Relaxed structures from a DFT study of a free-standing (010) film of 3 cation layers cut from polar orthorhombic (Pca21) HfO2; polar axis c, bare

They can include metastable forms, forms that only their symmetry keeps from distorting, and reference structures, such as a clean host or a free molecule. Many lattices were held, and may come from another functional. Learned potentials proposed many of the starting structures, and made any amorphous part.

A film (6 Hf and 12 O atoms), relaxed in r2SCAN+rVV10:
18
Lattice="5.0381 0 0 0 5.2247 0 0 0 21.1" pbc="T T F"
O 2.906 0.765 7.041
O 0.379 1.733 7.024
Hf 3.796 2.259 8.008
Hf 1.28 0.312 8.053
O 0.002 3.91 8.771
O 2.531 3.879 8.924
O 2.425 1.309 9.453
O 4.927 1.348 9.472
Hf 1.212 2.86 10.283
Hf 3.756 5.012 10.301
O 0.597 4.583 11.137
O 2.963 3.344 11.418
O 3.104 0.652 11.967
O 0.469 1.882 12.087
Hf 1.349 0.324 12.953
Hf 3.828 2.589 13.028
O 4.963 4.19 13.663
O 2.369 1.721 14.076

A film (6 Hf and 12 O atoms), relaxed in r2SCAN+rVV10:
18
Lattice="5.0381 0 0 0 5.2247 0 0 0 21.1" pbc="T T F"
O 2.865 0.846 7.006
O 0.366 1.816 6.978
Hf 1.235 0.355 8.005
Hf 3.786 2.297 7.979
O 5.015 3.965 8.791
O 2.524 3.952 8.864
O 4.888 1.325 9.384
O 2.386 1.311 9.458
Hf 1.224 2.896 10.17
Hf 3.658 5.049 10.388
O 0.404 4.488 11.238
O 2.933 3.369 11.385
O 0.555 1.8 11.741
O 3.048 0.681 12.234
Hf 1.159 0.152 12.919
Hf 4.277 2.517 12.96
O 0.553 3.727 13.773
O 4.99 1.134 14.122

A film (6 Hf and 12 O atoms), relaxed in r2SCAN+rVV10:
18
Lattice="5.0381 0 0 0 5.2247 0 0 0 21.2" pbc="T T F"
O 4.831 2.181 7.01
O 2.312 4.794 7.009
Hf 1.007 0.897 7.874
Hf 3.526 3.51 7.874
O 2.461 2.006 8.703
O 4.98 4.617 8.704
O 0.198 1.67 9.752
O 2.716 4.284 9.751
Hf 4.19 0.183 10.601
Hf 1.671 2.796 10.6
O 2.718 1.311 11.449
O 0.199 3.922 11.45
O 4.985 0.977 12.496
O 2.466 3.591 12.495
Hf 3.532 2.088 13.325
Hf 1.013 4.7 13.325
O 2.32 0.803 14.19
O 4.839 3.414 14.191
